Relaxed structures: P63/mmc CrSb(0001) on P63/mmc InSe(0001)

1 cell of CrSb(0001) on 1 of InSe(0001), with [1-210] along [11-20]; the film is strained by −3.2% and −3.2% in the plane and +3.6% along its normal. The learned potential PET-MAD placed the film on the substrate, for up to three pairs of terminations. DFT then relaxed up to 6 Å on each side of the interface, with the rest of the substrate held and the rest of the film rigid, and the same atoms of each slab alone.

The interface (5 Cr, 6 In, 5 Sb and 6 Se atoms), relaxed in r2SCAN+rVV10:
22
Lattice="4.0256 0 0 -2.0128 3.4863 0 0 0 50.4" pbc="T T F"
Se 0.006 2.33 6.86
In 2.019 1.17 8.129
In 2.013 1.162 10.927
Se 0 2.324 12.195
Se 2.013 1.162 15.324
In 0 2.324 16.591
In 0 2.324 19.382
Se 2.013 1.162 20.65
Se 0 2.324 23.779
In 2.025 1.161 25.122
In 0.058 2.34 27.35
Se 0.028 0.03 29.503
Cr 0.028 2.354 30.731
Sb 2.038 1.194 32.203
Cr 0.026 2.356 33.625
Sb 0.029 0.03 35.027
Cr 0.03 2.354 36.447
Sb 2.043 1.192 37.871
Cr 0.03 2.354 39.296
Sb 0.03 0.03 40.72
Cr 0.03 2.354 42.145
Sb 2.043 1.192 43.569

The slab of P63/mmc InSe(0001) alone (6 In and 6 Se atoms), relaxed in r2SCAN+rVV10:
12
Lattice="4.0256 0 0 -2.0128 3.4863 0 0 0 35.84" pbc="T T F"
Se 0.006 2.33 6.792
In 2.019 1.17 8.061
In 2.013 1.162 10.859
Se 0 2.324 12.127
Se 2.013 1.162 15.256
In 0 2.324 16.523
In 0 2.324 19.315
Se 2.013 1.162 20.582
Se 0 2.324 23.711
In 2.012 1.162 24.979
In 2.014 1.154 27.774
Se 0.002 2.317 29.048

The strained slab of P63/mmc CrSb(0001) alone (5 Cr and 5 Sb atoms), relaxed in r2SCAN+rVV10:
10
Lattice="4.0256 0 0 -2.0128 3.4863 0 0 0 25.92" pbc="T T F"
Cr 0.029 2.355 6.56
Sb 2.042 1.194 7.964
Cr 0.029 2.356 9.406
Sb 0.028 0.032 10.815
Cr 0.028 2.356 12.248
Sb 2.041 1.194 13.672
Cr 0.028 2.356 15.097
Sb 0.028 0.032 16.521
Cr 0.028 2.356 17.945
Sb 2.041 1.194 19.37
